Relaxed crystal structures

Mg3TiN3 (P63/mmc), relaxed in r2SCAN:
{"group": "P6_3/mmc", "cell": {"a": 3.313, "c": 16.996}, "sites": [["Ti", "2a", 0, 0, 0], ["Mg", "4f", "1/3", "2/3", 0.1271], ["Mg", "2d", "1/3", "2/3", 0.75], ["N", "4f", "1/3", "2/3", 0.5717], ["N", "2c", "1/3", "2/3", 0.25]]}

Ba3TiN3 (P63/m), relaxed in r2SCAN:
{"group": "P6_3/m", "cell": {"a": 10.148, "c": 4.449}, "sites": [["Ba", "6h", 0.3469, 0.3407, 0.25], ["Ti", "2c", "1/3", "2/3", 0.25], ["N", "6h", 0.1477, 0.4831, 0.25]]}

Al3TiN4 (P-43m), relaxed in r2SCAN:
{"group": "P-43m", "cell": {"a": 4.442}, "sites": [["Ti", "1a", 0, 0, 0], ["Al", "3c", 0, 0.5, 0.5], ["N", "4e", 0.2567, 0.2567, 0.2567]]}
